Relaxed crystal structures

BiCoGaO6 (P6322), relaxed in r2SCAN+U+rVV10:
{"group": "P6_322", "cell": {"a": 4.882, "c": 9.345}, "sites": [["Bi", "2a", 0, 0, 0], ["Co", "2c", "1/3", "2/3", 0.25], ["Ga", "2d", "1/3", "2/3", 0.75], ["O", "12i", 0.0132, 0.3636, 0.1377]]}

BiCoGaO6 (P-31c), relaxed in r2SCAN+U+rVV10:
{"group": "P-31c", "cell": {"a": 4.956, "c": 8.856}, "sites": [["Bi", "2b", 0, 0, 0], ["Co", "2c", "1/3", "2/3", 0.25], ["Ga", "2d", "2/3", "1/3", 0.25], ["O", "12i", 0.0132, 0.3645, 0.1333]]}

BiCoGaO6 (P321), relaxed in r2SCAN+U+rVV10:
{"group": "P321", "cell": {"a": 8.553, "c": 4.437}, "sites": [["Bi", "3e", 0.356, 0, 0], ["Co", "3f", 0.6872, 0, 0.5], ["Ga", "1a", 0, 0, 0], ["Ga", "2d", "1/3", "2/3", 0.4962], ["O", "6g", 0.1074, 0.8892, 0.7501], ["O", "6g", 0.4112, 0.5255, 0.7285], ["O", "6g", 0.2143, 0.7706, 0.2732]]}

BiCoGaO6 (P1), relaxed in r2SCAN+U+rVV10:
{"group": "P1", "cell": {"a": 9.926, "b": 4.963, "c": 11.447, "alpha": 77.42, "beta": 90.25, "gamma": 120.02}, "sites": [["Ga", "1a", 0.9785, 0.914, 0.129], ["Ga", "1a", 0.4782, 0.9128, 0.1294], ["Ga", "1a", 0.0153, 0.0653, 0.8989], ["Ga", "1a", 0.5153, 0.0656, 0.8995], ["Co", "1a", 0.149, 0.597, 0.1043], ["Co", "1a", 0.6491, 0.5966, 0.104], ["Co", "1a", 0.3446, 0.3823, 0.9243], ["Co", "1a", 0.845, 0.3825, 0.924], ["Bi", "1a", 0.284, 0.1329, 0.3007], ["Bi", "1a", 0.7842, 0.1331, 0.3007], ["Bi", "1a", 0.2104, 0.8462, 0.7276], ["Bi", "1a", 0.7091, 0.8451, 0.7277], ["O", "1a", 0.157, -0.01, 0.0139], ["O", "1a", 0.6568, -0.0112, 0.0142], ["O", "1a", -0.0029, 0.3104, 0.0137], ["O", "1a", 0.4969, 0.3096, 0.0144], ["O", "1a", 0.3368, 0.6694, 0.0146], ["O", "1a", 0.8371, 0.6692, 0.0139], ["O", "1a", 0.1188, 0.21, 0.2129], ["O", "1a", 0.6191, 0.2098, 0.2125], ["O", "1a", 0.289, 0.8142, 0.2127], ["O", "1a", 0.7893, 0.815, 0.2125], ["O", "1a", 0.4869, 0.5501, 0.2132], ["O", "1a", 0.987, 0.5507, 0.2128], ["O", "1a", 0.2047, 0.4287, 0.8157], ["O", "1a", 0.7047, 0.4287, 0.8159], ["O", "1a", 0.0075, 0.7703, 0.8149], ["O", "1a", 0.5068, 0.7686, 0.8161], ["O", "1a", 0.3752, 0.1649, 0.8155], ["O", "1a", 0.8751, 0.1649, 0.8151], ["O", "1a", 0.567, 0.285, 0.5707], ["O", "1a", 0.5942, 0.3618, 0.4609], ["O", "1a", 0.9161, 0.6335, 0.5687], ["O", "1a", 0.9412, 0.7166, 0.4588], ["O", "1a", 0.3736, 0.5908, 0.5667], ["O", "1a", 0.402, 0.6708, 0.457]]}

Bi2Co2Ga2O9 (Pbam), no spin, relaxed in r2SCAN+U+rVV10:
{"group": "Pbam", "cell": {"a": 7.757, "b": 8.094, "c": 5.78}, "sites": [["Bi", "4g", 0.1616, 0.1589, 0], ["Co", "4f", 0.5, 0, 0.2526], ["Ga", "4h", 0.3488, 0.3308, 0.5], ["O", "2b", 0, 0, 0.5], ["O", "8i", 0.3672, 0.1995, 0.2401], ["O", "4h", 0.1254, 0.4054, 0.5], ["O", "4g", 0.1426, 0.4249, 0]]}

BiCoGaO6 (P21), relaxed in r2SCAN+U+rVV10:
{"group": "P2_1", "cell": {"a": 19.982, "b": 8.015, "c": 5.772, "beta": 84.13}, "sites": [["Co", "2a", 0.0974, 0.0073, 0.223], ["Co", "2a", 0.0975, 0.0071, 0.7174], ["Co", "2a", 0.2955, 0.4986, 0.1478], ["Co", "2a", 0.2962, 0.5, 0.6356], ["Ga", "2a", 0.0397, 0.3389, 0.4933], ["Ga", "2a", 0.1584, 0.6755, 0.4515], ["Ga", "2a", 0.2336, 0.1713, 0.4104], ["Ga", "2a", 0.345, 0.8304, 0.3704], ["Bi", "2a", 0.965, 0.1634, 0.0234], ["Bi", "2a", 0.2308, 0.8566, -0.0696], ["Bi", "2a", 0.163, 0.3514, -0.0705], ["Bi", "2a", 0.4234, 0.616, -0.1485], ["O", "2a", 0.0465, 0.211, 0.2264], ["O", "2a", 0.044, 0.204, 0.7493], ["O", "2a", 0.1495, 0.8023, 0.19], ["O", "2a", 0.1519, 0.8096, 0.7112], ["O", "2a", 0.048, 0.9124, 0.4871], ["O", "2a", 0.1451, 0.1053, 0.453], ["O", "2a", 0.0424, 0.9311, -0.0107], ["O", "2a", 0.1538, 0.0825, -0.0498], ["O", "2a", 0.0994, 0.5067, 0.5211], ["O", "2a", 0.239, 0.3104, 0.1563], ["O", "2a", 0.2427, 0.3028, 0.6665], ["O", "2a", 0.3499, 0.6956, 0.1141], ["O", "2a", 0.352, 0.7017, 0.6271], ["O", "2a", 0.2472, 0.6044, 0.4094], ["O", "2a", 0.3391, 0.4084, 0.3721], ["O", "2a", 0.2426, 0.5806, -0.0891], ["O", "2a", 0.3523, 0.4222, -0.1278], ["O", "2a", 0.2813, -0.0184, 0.3526], ["O", "2a", 0.3821, 0.0279, 0.8208], ["O", "2a", 0.4163, 0.1362, -0.1068], ["O", "2a", 0.434, 0.9425, 0.3154], ["O", "2a", 0.4755, -0.1336, 0.1567], ["O", "2a", 0.4692, 0.5122, 0.3425], ["O", "2a", 0.4697, 0.362, 0.3653]]}

Bi4Co4Ga4O21 (P-3), no spin, relaxed in r2SCAN+U+rVV10:
{"group": "P-3", "cell": {"a": 5.026, "c": 32.936}, "sites": [["Ga", "2d", "1/3", "2/3", -0.0013], ["Ga", "2d", "1/3", "2/3", 0.1229], ["Ga", "2c", 0, 0, 0.2842], ["Ga", "2d", "2/3", "1/3", 0.4025], ["Co", "2d", "2/3", "1/3", 0.1372], ["Co", "2d", "1/3", "2/3", 0.2088], ["Co", "2d", "2/3", "1/3", 0.2668], ["Co", "2c", 0, 0, 0.4038], ["Bi", "2c", 0, 0, 0.0643], ["Bi", "2c", 0, 0, 0.1928], ["Bi", "2d", "1/3", "2/3", 0.3393], ["Bi", "2d", "1/3", "2/3", 0.4648], ["O", "6g", 0.3537, -0.0057, 0.0331], ["O", "6g", 0.6848, 0.0257, 0.1067], ["O", "6g", 0.3731, 0.9766, 0.1692], ["O", "6g", 0.6767, 0.9899, 0.2363], ["O", "6g", 0.3631, 0.0268, 0.2997], ["O", "6g", 0.6948, 0.0153, 0.3718], ["O", "6g", 0.3264, 0.0362, 0.4365]]}

BiCoGaO6 (P42nm), relaxed in r2SCAN+U+rVV10:
{"group": "P4_2nm", "cell": {"a": 4.552, "c": 9.196}, "sites": [["Bi", "2a", 0, 0, 0], ["Co", "2a", 0, 0, 0.333], ["Ga", "2a", 0, 0, 0.667], ["O", "4c", 0.322, 0.322, 0.995], ["O", "4c", 0.2894, 0.2894, 0.3253], ["O", "4c", 0.305, 0.305, 0.6815]]}

BiCoGaO6 (P321), relaxed in r2SCAN+U+rVV10:
{"group": "P321", "cell": {"a": 8.492, "c": 4.539}, "sites": [["Bi", "3e", 0.361, 0, 0], ["Ga", "3f", 0.6998, 0, 0.5], ["Co", "1a", 0, 0, 0], ["Co", "2d", "1/3", "2/3", 0.5096], ["O", "6g", 0.1094, 0.9009, 0.7726], ["O", "6g", 0.4092, 0.5341, 0.7334], ["O", "6g", 0.2268, 0.7726, 0.2891]]}

BiCoGaO6 (P312), relaxed in r2SCAN+U+rVV10:
{"group": "P312", "cell": {"a": 9.851, "c": 4.509}, "sites": [["Co", "1a", 0, 0, 0], ["Co", "3k", 0.5045, 0.4955, 0.5], ["Bi", "3j", 0.1768, 0.8232, 0], ["Bi", "1e", "2/3", "1/3", 0], ["Ga", "3k", 0.8467, 0.1533, 0.5], ["Ga", "1d", "1/3", "2/3", 0.5], ["O", "6l", 0.1546, -0.003, 0.2297], ["O", "6l", 0.664, 0.5121, 0.272], ["O", "6l", 0.4844, 0.6438, 0.2676], ["O", "6l", 0.3423, 0.3343, 0.2815]]}

BiCoGaO6 (Pnma), relaxed in r2SCAN+U+rVV10:
{"group": "Pnma", "cell": {"a": 5.366, "b": 5.448, "c": 14.423}, "sites": [["Bi", "4c", 0.1033, 0.25, 0.3425], ["Co", "4a", 0, 0, 0], ["Ga", "4c", 0.4446, 0.25, 0.7027], ["O", "4c", 0.3669, 0.25, 0.5784], ["O", "4c", 0.4679, 0.25, 0.4105], ["O", "8d", 0.2083, 0.0207, 0.7586], ["O", "8d", 0.1909, 0.628, 0.4685]]}
